Relaxed structures from a DFT study of a vacancy of O at the 180° domain wall on (110) in polar orthorhombic (Pca21) Hf0.5Zr0.5O2

They can include metastable forms and reference structures, such as a clean host or a free molecule. Learned potentials proposed many of the starting structures, and made any amorphous part.

The defect with the wall at one place (Hf36O143Zr36), relaxed in r2SCAN+rVV10:
215
Lattice="10.1258 0 0 5.0629 7.2776 0 0.0004 -2.2373 32.5797" pbc="T T T"
O 2.198 2.005 0.043
O 7.264 2.004 0.045
Zr 7.652 3.931 0.728
Zr 12.714 3.93 0.727
Zr 2.399 0.143 0.84
Zr 7.463 0.142 0.841
O 4.562 2.887 1.032
O 9.627 2.889 1.03
O 6.291 5.619 1.023
O 11.354 5.618 1.022
O 8.833 5.657 1.116
O 13.896 5.656 1.117
O 3.731 0.571 2.464
O 8.794 0.571 2.464
O 6.97 3.264 2.526
O 12.034 3.264 2.525
O 1.191 0.599 2.636
O 6.254 0.598 2.636
Hf 5.016 6.084 2.754
Hf 10.079 6.084 2.753
Hf 5.04 2.303 2.907
Hf 10.104 2.304 2.906
O 4.414 4.245 3.406
O 9.476 4.245 3.404
O 6.908 5.747 3.757
O 11.971 5.747 3.757
Zr 2.498 0.445 4.336
Zr 7.561 0.445 4.336
Zr 7.573 3.957 4.454
Zr 12.636 3.957 4.455
O 3.779 2.113 4.633
O 8.842 2.113 4.633
O 6.296 2.229 4.715
O 11.359 2.229 4.715
O 9.416 6.65 4.667
O 14.478 6.65 4.668
O 3.777 4.301 6.127
O 8.84 4.301 6.127
O 1.808 -0.168 6.165
O 6.871 -0.168 6.165
O 6.291 4.423 6.202
O 11.354 4.423 6.202
Hf 5.04 2.582 6.386
Hf 10.103 2.582 6.386
Hf 5.024 6.087 6.515
Hf 10.087 6.087 6.515
O 4.385 0.773 7.035
O 9.448 0.773 7.035
O 6.931 2.275 7.383
O 11.994 2.275 7.383
Zr 7.56 4.227 7.939
Zr 12.623 4.227 7.94
Zr 2.471 0.455 8.089
Zr 7.533 0.454 8.089
O 8.788 5.937 8.199
O 13.852 5.937 8.2
O 4.453 3.227 8.305
O 9.516 3.227 8.304
O 6.237 5.959 8.387
O 11.299 5.959 8.387
O 1.209 0.879 9.721
O 6.271 0.879 9.721
O 3.759 0.927 9.821
O 8.822 0.927 9.821
O 7.082 3.587 9.797
O 12.144 3.588 9.797
Hf 9.97 6.401 9.996
Hf 15.035 6.401 9.996
Hf 5.11 2.603 10.124
Hf 10.173 2.603 10.124
O 4.743 4.527 10.747
O 9.802 4.527 10.746
O 7.912 6.12 10.883
O 12.979 6.121 10.883
Zr 2.463 0.768 11.568
Zr 7.526 0.768 11.567
Zr 7.714 4.258 11.678
Zr 12.777 4.259 11.678
O 0.487 -0.271 11.869
O 5.55 -0.273 11.868
O 3.823 2.457 11.861
O 8.886 2.457 11.861
O 6.345 2.494 11.954
O 11.408 2.494 11.954
O 6.381 4.687 13.297
O 11.444 4.687 13.298
O 3.143 0.103 13.366
O 8.208 0.101 13.365
O 8.923 4.714 13.477
O 13.986 4.714 13.478
Hf 5.1 2.923 13.591
Hf 10.163 2.923 13.591
Hf 5.073 -0.857 13.743
Hf 10.136 -0.857 13.743
O 5.708 1.082 14.24
O 10.769 1.082 14.244
O 3.215 2.58 14.602
O 8.277 2.581 14.599
Zr 7.616 4.562 15.174
Zr 12.68 4.561 15.175
Zr 2.541 0.8 15.299
Zr 7.606 0.799 15.294
O 1.275 -1.048 15.469
O 6.338 -1.048 15.468
O 5.765 3.483 15.501
O 10.83 3.481 15.501
O 3.821 -0.92 15.559
O 8.884 -0.924 15.561
O 6.342 1.143 16.965
O 11.403 1.135 16.977
O 8.31 3.959 16.984
O 13.372 3.957 16.989
O 3.826 1.253 17.081
O 8.89 1.251 17.076
Hf 5.089 -0.579 17.221
Hf 10.152 -0.583 17.221
Hf 5.09 2.928 17.353
Hf 10.153 2.931 17.353
O 5.764 4.876 17.842
O 10.83 4.878 17.843
O 3.247 -0.9 18.264
O 8.312 -0.903 18.268
Zr 2.562 1.062 18.816
Zr 7.626 1.067 18.803
Zr 7.619 4.588 18.932
Zr 12.685 4.584 18.933
O 5.779 -0.009 19.138
O 6.344 2.742 19.083
O 11.409 2.746 19.079
O 10.836 -0.024 19.156
O 3.832 2.867 19.188
O 8.896 2.872 19.175
O 3.235 0.47 20.633
O 8.336 0.489 20.614
O 6.341 4.913 20.604
O 11.407 4.93 20.608
O 8.891 5.039 20.7
O 13.956 5.04 20.723
Hf 5.086 3.201 20.861
Hf 10.147 3.203 20.853
Hf 5.128 -0.577 20.976
Hf 10.15 -0.555 20.981
O 5.751 1.365 21.491
O 10.828 1.395 21.489
O 3.237 2.891 21.897
O 8.301 2.898 21.873
Zr 7.636 4.848 22.427
Zr 12.666 4.887 22.444
Zr 2.577 1.093 22.555
Zr 7.596 1.089 22.553
O 1.28 -0.748 22.71
O 3.904 -0.636 22.814
O 8.821 -0.635 22.842
O 5.792 3.743 22.787
O 10.807 3.811 22.778
O 6.342 1.354 24.227
O 11.407 1.434 24.23
O 8.887 1.553 24.347
O 8.315 4.272 24.258
O 13.383 4.263 24.259
O 3.82 1.553 24.354
Hf 5.062 -0.286 24.524
Hf 10.146 -0.277 24.488
Hf 5.077 3.228 24.61
Hf 10.147 3.225 24.609
O 5.753 5.182 25.104
O 10.871 5.195 25.054
O 3.222 -0.595 25.532
O 8.323 -0.593 25.551
Zr 2.545 1.371 26.081
Zr 7.621 1.355 26.077
Zr 7.606 4.875 26.192
Zr 12.693 4.882 26.191
O 6.335 3.034 26.319
O 11.396 3.054 26.331
O 5.769 0.284 26.443
O 10.828 0.289 26.418
O 8.884 3.159 26.447
O 3.82 3.154 26.456
O 3.25 0.764 27.911
O 8.316 0.768 27.914
O 6.337 5.208 27.861
O 11.403 5.213 27.857
O 8.885 5.347 27.944
O 13.952 5.346 27.952
Hf 5.072 3.499 28.125
Hf 10.135 3.506 28.12
Hf 5.089 -0.271 28.265
Hf 10.152 -0.267 28.254
O 5.74 1.703 28.776
O 10.806 1.704 28.764
O 8.252 3.201 29.125
O 13.317 3.199 29.128
Zr 7.614 5.148 29.681
Zr 12.678 5.149 29.681
Zr 2.582 1.378 29.831
Zr 7.645 1.379 29.832
O 1.324 -0.417 29.934
O 6.389 -0.418 29.941
O 5.662 4.151 30.045
O 10.723 4.152 30.042
O 3.874 -0.396 30.136
O 8.939 -0.394 30.133
O 3.844 1.804 31.464
O 8.906 1.805 31.463
O 8.095 4.511 31.538
O 13.157 4.51 31.538
O 6.355 1.851 31.564
O 11.417 1.851 31.56
Hf 5.207 0.048 31.74
Hf 10.268 0.048 31.738
Hf 5.004 3.527 31.865
Hf 10.068 3.528 31.863
O 0.308 -1.827 32.488
O 5.374 -1.827 32.489

The defect with the wall at one place (Hf36O143Zr36), relaxed in r2SCAN+rVV10:
215
Lattice="10.1258 0 0 5.0629 7.2776 0 0.0004 -2.2373 32.5797" pbc="T T T"
O 2.262 2.01 0.039
O 7.326 2.01 0.038
Zr 7.714 3.936 0.723
Zr 12.776 3.935 0.723
Zr 2.463 0.148 0.834
Zr 7.526 0.148 0.834
O 4.627 2.896 1.025
O 9.69 2.895 1.025
O 6.354 5.625 1.017
O 11.417 5.625 1.017
O 8.895 5.661 1.11
O 13.958 5.661 1.111
O 3.796 0.577 2.453
O 8.86 0.576 2.454
O 7.033 3.271 2.522
O 12.097 3.27 2.523
O 1.255 0.604 2.635
O 6.318 0.604 2.635
Hf 5.078 6.091 2.748
Hf 10.141 6.091 2.746
Hf 5.105 2.312 2.899
Hf 10.169 2.312 2.9
O 4.471 4.25 3.401
O 9.532 4.25 3.397
O 6.961 5.749 3.76
O 12.023 5.747 3.759
Zr 2.563 0.453 4.331
Zr 7.625 0.452 4.331
Zr 7.637 3.968 4.454
Zr 12.702 3.968 4.456
O 3.843 2.12 4.625
O 8.905 2.119 4.624
O 6.359 2.249 4.716
O 11.423 2.248 4.72
O 9.473 6.649 4.656
O 14.535 6.646 4.66
O 6.929 -0.15 6.143
O 1.868 -0.146 6.144
O 3.838 4.301 6.135
O 8.903 4.306 6.123
O 6.355 4.425 6.245
O 11.421 4.418 6.241
Hf 5.095 2.587 6.38
Hf 10.152 2.588 6.379
Hf 5.092 6.101 6.512
Hf 10.155 6.096 6.505
O 4.412 0.768 6.995
O 9.476 0.769 7
O 6.938 2.269 7.419
O 11.985 2.267 7.443
Zr 7.626 4.234 7.972
Zr 12.684 4.232 7.974
Zr 2.564 0.48 8.089
Zr 7.622 0.478 8.09
O 8.897 5.918 8.221
O 13.961 5.91 8.23
O 4.402 3.14 8.309
O 9.477 3.165 8.301
O 11.413 6.029 8.343
O 6.351 6.053 8.352
O 3.831 0.806 9.755
O 8.894 0.806 9.755
O 6.93 3.629 9.783
O 11.993 3.629 9.81
O 1.281 0.944 9.932
O 6.346 0.937 9.863
Hf 5.081 6.366 10.021
Hf 10.151 6.378 10.007
Hf 5.073 2.613 10.149
Hf 10.163 2.621 10.143
O 4.423 4.55 10.624
O 9.452 4.569 10.617
O 11.984 6.073 11.043
O 6.922 6.038 11.061
Zr 2.562 0.726 11.603
Zr 7.622 0.734 11.589
Zr 7.62 4.264 11.718
Zr 12.649 4.268 11.737
O 9.45 -0.357 11.941
O 4.421 -0.336 11.941
O 3.772 2.433 11.872
O 8.972 2.408 11.875
O 6.349 2.535 11.983
O 6.931 0.143 13.413
O 1.823 0.182 13.404
O 8.893 4.59 13.388
O 13.957 4.593 13.407
O 6.348 4.719 13.503
O 11.407 4.702 13.487
Hf 5.079 2.885 13.647
Hf 10.159 2.877 13.622
Hf 5.091 -0.89 13.775
Hf 10.135 -0.888 13.778
O 4.409 1.065 14.255
O 9.467 1.068 14.265
O 12.014 2.565 14.64
O 6.926 2.57 14.688
Zr 7.619 4.525 15.229
Zr 12.679 4.523 15.229
Zr 2.554 0.77 15.346
Zr 7.616 0.77 15.346
O 8.891 6.212 15.488
O 13.954 6.206 15.504
O 1.286 -0.958 15.601
O 6.346 -0.964 15.601
O 4.403 3.446 15.581
O 9.488 3.46 15.564
O 3.829 1.101 17.016
O 8.892 1.106 17.016
O 6.344 1.231 17.1
O 11.407 1.236 17.09
O 6.926 3.925 17.064
O 11.989 3.919 17.06
Hf 5.095 -0.609 17.275
Hf 10.159 -0.608 17.274
Hf 5.081 2.896 17.412
Hf 10.139 2.898 17.405
O 4.436 4.866 17.927
O 9.494 4.866 17.921
O 1.919 -0.911 18.276
O 6.982 -0.915 18.276
Zr 2.553 1.038 18.831
Zr 7.618 1.037 18.834
Zr 7.588 4.544 18.983
Zr 12.653 4.543 18.982
O 3.783 2.747 19.092
O 8.845 2.749 19.092
O 4.51 0.037 19.196
O 9.573 0.039 19.195
O 6.295 2.769 19.287
O 11.357 2.769 19.282
O 6.328 4.97 20.616
O 11.391 4.968 20.615
O 2.077 0.399 20.69
O 7.14 0.397 20.691
O 8.88 5.016 20.714
O 13.942 5.016 20.714
Hf 4.965 3.212 20.892
Hf 10.028 3.212 20.89
Hf 5.167 -0.586 21.016
Hf 10.23 -0.585 21.016
O 4.798 1.338 21.641
O 9.861 1.338 21.64
O 7.973 2.933 21.777
O 13.036 2.932 21.778
Zr 7.583 4.859 22.46
Zr 12.645 4.859 22.46
Zr 2.709 1.07 22.573
Zr 7.772 1.071 22.573
O 1.338 -0.693 22.849
O 3.881 -0.731 22.755
O 6.401 -0.693 22.849
O 8.944 -0.731 22.755
O 5.609 3.816 22.764
O 10.672 3.816 22.763
O 6.442 1.499 24.197
O 11.505 1.499 24.197
O 8.265 4.193 24.259
O 13.328 4.193 24.259
O 3.919 1.527 24.369
O 8.982 1.527 24.369
Hf 5.156 -0.265 24.486
Hf 10.219 -0.265 24.486
Hf 5.132 3.232 24.64
Hf 10.195 3.232 24.639
O 5.76 5.174 25.138
O 10.823 5.174 25.138
O 3.265 -0.601 25.491
O 8.328 -0.601 25.491
Zr 2.612 1.374 26.069
Zr 7.675 1.374 26.069
Zr 7.663 4.886 26.187
Zr 12.726 4.886 26.187
O 5.821 0.301 26.401
O 10.884 0.301 26.401
O 6.394 3.042 26.366
O 11.457 3.042 26.366
O 3.877 3.159 26.449
O 8.94 3.158 26.449
O 3.303 0.762 27.899
O 8.366 0.762 27.899
O 6.398 5.23 27.861
O 11.461 5.23 27.861
O 8.946 5.352 27.936
O 14.009 5.352 27.937
Hf 5.134 3.512 28.119
Hf 10.197 3.512 28.119
Hf 5.151 -0.261 28.249
Hf 10.214 -0.261 28.249
O 5.79 1.703 28.77
O 10.853 1.703 28.769
O 8.307 3.205 29.118
O 13.37 3.205 29.118
Zr 7.678 5.156 29.674
Zr 12.741 5.156 29.674
Zr 2.642 1.384 29.824
Zr 7.705 1.384 29.823
O 1.387 -0.411 29.934
O 6.449 -0.411 29.934
O 5.722 4.156 30.039
O 10.785 4.156 30.039
O 3.939 -0.389 30.122
O 9.002 -0.389 30.122
O 3.905 1.809 31.456
O 8.968 1.809 31.456
O 8.158 4.518 31.532
O 13.221 4.517 31.532
O 6.417 1.857 31.556
O 11.48 1.856 31.556
Hf 5.268 0.054 31.731
Hf 10.331 0.054 31.731
Hf 5.066 3.533 31.859
Hf 10.129 3.533 31.859
O 0.372 -1.821 32.482
O 5.436 -1.821 32.482

The defect with the wall at one place (Hf36O143Zr36), relaxed in r2SCAN+rVV10:
215
Lattice="10.1258 0 0 5.0629 7.2776 0 0.0004 -2.2373 32.5797" pbc="T T T"
O 2.205 2.005 0.044
O 7.267 2.005 0.045
Zr 7.657 3.931 0.728
Zr 12.72 3.931 0.729
Zr 2.405 0.143 0.841
Zr 7.468 0.144 0.842
O 4.568 2.889 1.031
O 9.631 2.889 1.031
O 6.296 5.619 1.022
O 11.359 5.62 1.023
O 8.838 5.657 1.117
O 13.901 5.658 1.117
O 3.736 0.571 2.464
O 8.799 0.571 2.465
O 6.976 3.264 2.526
O 12.038 3.265 2.526
O 1.196 0.599 2.636
O 6.259 0.599 2.638
Hf 5.021 6.085 2.754
Hf 10.084 6.085 2.754
Hf 5.045 2.304 2.907
Hf 10.108 2.304 2.907
O 4.418 4.245 3.406
O 9.481 4.245 3.406
O 6.912 5.748 3.758
O 11.975 5.748 3.759
Zr 2.502 0.445 4.336
Zr 7.565 0.445 4.337
Zr 7.577 3.958 4.455
Zr 12.64 3.957 4.456
O 3.783 2.113 4.633
O 8.846 2.113 4.633
O 6.301 2.23 4.716
O 11.363 2.229 4.715
O 9.419 6.649 4.668
O 14.482 6.65 4.668
O 3.781 4.301 6.128
O 8.843 4.3 6.129
O 1.812 -0.168 6.164
O 6.875 -0.167 6.166
O 6.295 4.422 6.204
O 11.358 4.423 6.204
Hf 5.044 2.583 6.386
Hf 10.108 2.582 6.387
Hf 5.027 6.087 6.516
Hf 10.091 6.087 6.515
O 4.389 0.773 7.035
O 9.452 0.773 7.036
O 6.933 2.275 7.387
O 12.001 2.276 7.38
Zr 7.565 4.226 7.941
Zr 12.626 4.226 7.942
Zr 2.475 0.455 8.086
Zr 7.536 0.454 8.093
O 8.793 5.936 8.2
O 13.854 5.937 8.198
O 4.456 3.226 8.306
O 9.522 3.227 8.306
O 6.241 5.958 8.387
O 11.303 5.959 8.389
O 1.212 0.884 9.713
O 6.273 0.877 9.727
O 3.764 0.924 9.818
O 8.825 0.928 9.821
O 7.089 3.585 9.801
O 12.144 3.585 9.799
Hf 9.974 6.399 9.995
Hf 15.037 6.402 9.994
Hf 5.114 2.604 10.124
Hf 10.174 2.601 10.127
O 4.749 4.53 10.746
O 9.806 4.526 10.751
O 7.915 6.118 10.884
O 12.977 6.12 10.879
Zr 2.465 0.769 11.558
Zr 7.53 0.765 11.572
Zr 7.718 4.257 11.682
Zr 12.774 4.261 11.682
O 0.488 -0.254 11.859
O 5.551 -0.275 11.875
O 3.823 2.46 11.85
O 8.887 2.455 11.865
O 6.346 2.496 11.963
O 11.405 2.491 11.966
O 6.381 4.702 13.304
O 11.436 4.688 13.301
O 3.15 0.106 13.354
O 8.18 0.095 13.374
O 8.922 4.714 13.487
O 13.985 4.716 13.459
Hf 5.089 2.922 13.59
Hf 10.155 2.919 13.599
Hf 5.063 -0.852 13.74
Hf 10.174 -0.872 13.734
O 5.684 1.085 14.263
O 10.747 1.06 14.262
O 3.195 2.592 14.569
O 8.255 2.58 14.594
Zr 7.592 4.597 15.176
Zr 12.69 4.56 15.156
Zr 2.514 0.794 15.284
Zr 7.616 0.795 15.285
O 6.329 -1.052 15.474
O 8.951 -0.939 15.549
O 5.731 3.525 15.494
O 10.839 3.461 15.503
O 3.745 -0.932 15.579
O 6.331 1.148 16.961
O 11.393 1.076 16.96
O 8.307 3.957 16.985
O 13.361 3.964 16.983
O 3.814 1.257 17.08
O 8.874 1.255 17.081
Hf 5.076 -0.571 17.22
Hf 10.126 -0.578 17.246
Hf 5.074 2.931 17.338
Hf 10.132 2.934 17.339
O 5.799 4.894 17.783
O 10.804 4.88 17.84
O 3.253 -0.896 18.284
O 8.285 -0.899 18.263
Zr 2.549 1.063 18.807
Zr 7.602 1.076 18.808
Zr 7.62 4.588 18.924
Zr 12.658 4.585 18.924
O 5.764 -0.017 19.143
O 11.392 2.739 19.052
O 6.328 2.757 19.059
O 10.83 -0.021 19.165
O 3.818 2.878 19.179
O 8.879 2.869 19.188
O 3.251 0.486 20.625
O 8.309 0.48 20.622
O 6.334 4.915 20.591
O 11.395 4.91 20.596
O 8.882 5.041 20.719
O 13.941 5.043 20.713
Hf 5.079 3.208 20.848
Hf 10.142 3.201 20.853
Hf 5.079 -0.558 20.982
Hf 10.142 -0.562 20.991
O 5.771 1.395 21.46
O 10.831 1.395 21.471
O 3.247 2.891 21.9
O 8.311 2.89 21.902
Zr 7.612 4.854 22.442
Zr 12.674 4.854 22.442
Zr 2.552 1.101 22.566
Zr 7.614 1.099 22.563
O 1.275 -0.743 22.703
O 6.336 -0.741 22.697
O 3.822 -0.616 22.821
O 8.883 -0.618 22.825
O 5.77 3.768 22.779
O 10.833 3.767 22.782
O 6.342 1.424 24.236
O 11.405 1.425 24.239
O 3.824 1.554 24.348
O 8.887 1.554 24.349
O 8.315 4.269 24.256
O 13.378 4.268 24.256
Hf 5.084 -0.284 24.488
Hf 10.147 -0.283 24.49
Hf 5.088 3.228 24.618
Hf 10.15 3.227 24.62
O 5.768 5.183 25.101
O 10.832 5.183 25.1
O 3.244 -0.593 25.532
O 8.307 -0.593 25.533
Zr 2.557 1.364 26.08
Zr 7.619 1.364 26.08
Zr 7.621 4.884 26.195
Zr 12.684 4.884 26.195
O 6.342 3.045 26.337
O 11.405 3.046 26.338
O 5.77 0.287 26.422
O 10.833 0.286 26.424
O 3.826 3.159 26.45
O 8.888 3.16 26.451
O 3.255 0.765 27.912
O 8.318 0.766 27.912
O 6.346 5.215 27.863
O 11.408 5.216 27.863
O 8.893 5.349 27.947
O 13.956 5.349 27.947
Hf 5.079 3.505 28.123
Hf 10.142 3.505 28.124
Hf 5.096 -0.266 28.257
Hf 10.159 -0.266 28.257
O 5.746 1.704 28.769
O 10.808 1.704 28.77
O 8.258 3.202 29.126
O 13.32 3.201 29.126
Zr 7.622 5.151 29.682
Zr 12.684 5.151 29.682
Zr 2.588 1.38 29.832
Zr 7.65 1.38 29.832
O 1.331 -0.415 29.938
O 6.394 -0.415 29.938
O 5.667 4.152 30.044
O 10.73 4.153 30.044
O 3.881 -0.394 30.133
O 8.944 -0.394 30.134
O 3.849 1.805 31.464
O 8.912 1.806 31.464
O 8.1 4.512 31.539
O 13.163 4.512 31.539
O 6.36 1.852 31.562
O 11.423 1.852 31.562
Hf 5.211 0.049 31.739
Hf 10.274 0.049 31.739
Hf 5.01 3.529 31.865
Hf 10.073 3.529 31.865
O 0.316 -1.826 32.488
O 5.378 -1.826 32.489

The defect with the wall at one place (Hf36O143Zr36), relaxed in r2SCAN+rVV10:
215
Lattice="10.1258 0 0 5.0629 7.2776 0 0.0004 -2.2373 32.5797" pbc="T T T"
O 2.205 2.006 0.046
O 7.268 2.006 0.046
Zr 7.656 3.931 0.731
Zr 12.719 3.931 0.731
Zr 2.405 0.143 0.841
Zr 7.468 0.143 0.841
O 4.569 2.89 1.032
O 9.632 2.89 1.032
O 6.296 5.619 1.023
O 11.359 5.619 1.023
O 8.838 5.657 1.117
O 13.9 5.657 1.117
O 3.737 0.572 2.461
O 8.8 0.572 2.46
O 6.974 3.264 2.53
O 12.037 3.264 2.53
O 1.195 0.599 2.641
O 6.258 0.599 2.641
Hf 5.018 6.085 2.754
Hf 10.081 6.085 2.755
Hf 5.045 2.306 2.908
Hf 10.108 2.306 2.908
O 4.41 4.244 3.407
O 9.473 4.245 3.407
O 6.902 5.742 3.764
O 11.964 5.742 3.764
Zr 2.502 0.447 4.337
Zr 7.565 0.447 4.337
Zr 7.576 3.961 4.462
Zr 12.639 3.961 4.462
O 3.78 2.115 4.633
O 8.843 2.115 4.633
O 6.296 2.241 4.725
O 11.359 2.241 4.725
O 9.412 6.642 4.664
O 14.475 6.642 4.664
O 1.807 -0.156 6.148
O 6.869 -0.155 6.147
O 3.775 4.298 6.141
O 8.838 4.298 6.141
O 6.292 4.416 6.243
O 11.355 4.416 6.242
Hf 5.03 2.582 6.388
Hf 10.093 2.582 6.389
Hf 5.027 6.091 6.516
Hf 10.09 6.09 6.516
O 4.357 0.762 7.007
O 9.419 0.763 7.005
O 6.875 2.268 7.43
O 11.939 2.268 7.428
Zr 7.557 4.228 7.977
Zr 12.619 4.227 7.977
Zr 2.495 0.468 8.091
Zr 7.556 0.468 8.091
O 8.835 5.906 8.239
O 13.897 5.907 8.238
O 4.343 3.148 8.321
O 9.409 3.151 8.323
O 6.287 6.022 8.344
O 11.349 6.021 8.344
O 3.765 0.797 9.764
O 8.829 0.805 9.757
O 1.221 0.934 9.843
O 6.282 0.932 9.845
O 6.861 3.628 9.811
O 11.919 3.627 9.809
Hf 5.033 6.369 10.02
Hf 10.098 6.367 10.02
Hf 5.018 2.596 10.153
Hf 10.078 2.596 10.157
O 4.37 4.567 10.667
O 9.433 4.566 10.675
O 6.921 6.063 11.02
O 11.988 6.064 11.017
Zr 2.486 0.734 11.579
Zr 7.557 0.733 11.58
Zr 7.524 4.243 11.733
Zr 12.587 4.242 11.729
O 3.718 2.444 11.828
O 8.78 2.451 11.841
O 4.447 -0.266 11.945
O 9.522 -0.245 11.933
O 6.232 2.47 12.03
O 11.293 2.464 12.036
O 2.011 0.069 13.442
O 7.083 0.086 13.437
O 6.263 4.673 13.369
O 11.315 4.675 13.354
O 13.877 4.725 13.442
O 8.807 4.717 13.478
Hf 4.897 2.91 13.628
Hf 9.961 2.921 13.636
Hf 0.054 -0.882 13.762
Hf 5.084 -0.885 13.767
O 4.738 1.036 14.386
O 9.814 1.044 14.395
O 2.844 2.648 14.486
O 7.888 2.629 14.524
Zr 7.488 4.573 15.22
Zr 12.593 4.558 15.188
Zr 2.617 0.784 15.304
Zr 7.713 0.776 15.31
O 3.732 -1.02 15.516
O 8.937 -1.04 15.498
O 5.521 3.531 15.498
O 10.634 3.501 15.506
O 6.326 -1.004 15.59
O 11.437 1.142 16.92
O 6.373 1.202 16.922
O 8.23 3.89 16.999
O 13.261 3.893 16.995
O 3.849 1.231 17.121
O 8.919 1.229 17.107
Hf 5.083 -0.559 17.226
Hf 10.178 -0.562 17.192
Hf 5.06 2.929 17.37
Hf 10.128 2.934 17.372
O 5.771 4.888 17.788
O 10.753 4.874 17.88
O 8.283 -0.912 18.221
O 3.222 -0.906 18.25
Zr 2.545 1.067 18.814
Zr 7.616 1.07 18.8
Zr 7.612 4.582 18.923
Zr 12.653 4.597 18.922
O 5.771 -0.011 19.128
O 10.83 -0.015 19.133
O 6.33 2.749 19.086
O 11.394 2.736 19.087
O 3.816 2.886 19.189
O 8.879 2.861 19.198
O 3.255 0.479 20.619
O 8.307 0.47 20.614
O 6.333 4.922 20.589
O 11.397 4.922 20.603
O 8.884 5.042 20.715
O 13.944 5.045 20.713
Hf 5.083 3.208 20.851
Hf 10.148 3.205 20.855
Hf 5.087 -0.559 20.983
Hf 10.147 -0.56 20.976
O 5.768 1.389 21.465
O 10.83 1.389 21.468
O 3.247 2.889 21.901
O 8.312 2.888 21.902
Zr 7.616 4.855 22.44
Zr 12.682 4.856 22.441
Zr 2.554 1.099 22.565
Zr 7.617 1.098 22.561
O 1.279 -0.744 22.697
O 6.341 -0.743 22.701
O 3.829 -0.617 22.816
O 8.891 -0.616 22.817
O 5.774 3.767 22.779
O 10.839 3.764 22.783
O 6.347 1.424 24.235
O 11.409 1.423 24.237
O 3.828 1.553 24.347
O 8.891 1.553 24.347
O 8.32 4.27 24.254
O 13.384 4.269 24.256
Hf 5.088 -0.284 24.487
Hf 10.151 -0.284 24.486
Hf 5.091 3.227 24.618
Hf 10.154 3.227 24.619
O 5.772 5.183 25.099
O 10.835 5.183 25.101
O 3.248 -0.593 25.53
O 8.311 -0.594 25.53
Zr 2.56 1.363 26.08
Zr 7.623 1.364 26.079
Zr 7.624 4.884 26.194
Zr 12.687 4.884 26.195
O 6.345 3.045 26.336
O 11.408 3.045 26.337
O 5.773 0.286 26.422
O 10.836 0.286 26.422
O 3.829 3.158 26.45
O 8.891 3.159 26.45
O 3.257 0.765 27.911
O 8.32 0.765 27.911
O 6.348 5.215 27.862
O 11.411 5.215 27.862
O 8.896 5.349 27.946
O 13.959 5.348 27.946
Hf 5.081 3.505 28.123
Hf 10.144 3.506 28.123
Hf 5.099 -0.266 28.256
Hf 10.161 -0.266 28.256
O 5.748 1.704 28.769
O 10.81 1.704 28.769
O 8.26 3.201 29.126
O 13.323 3.201 29.126
Zr 7.623 5.151 29.682
Zr 12.686 5.151 29.682
Zr 2.589 1.38 29.832
Zr 7.652 1.38 29.832
O 1.332 -0.416 29.938
O 6.395 -0.415 29.938
O 5.669 4.152 30.044
O 10.732 4.152 30.044
O 3.883 -0.393 30.133
O 8.946 -0.393 30.133
O 3.849 1.805 31.465
O 8.912 1.805 31.465
O 8.102 4.513 31.539
O 13.165 4.513 31.539
O 6.361 1.852 31.563
O 11.424 1.852 31.563
Hf 5.212 0.049 31.739
Hf 10.275 0.049 31.739
Hf 5.011 3.528 31.865
Hf 10.073 3.528 31.865
O 0.317 -1.826 32.488
O 5.38 -1.826 32.488
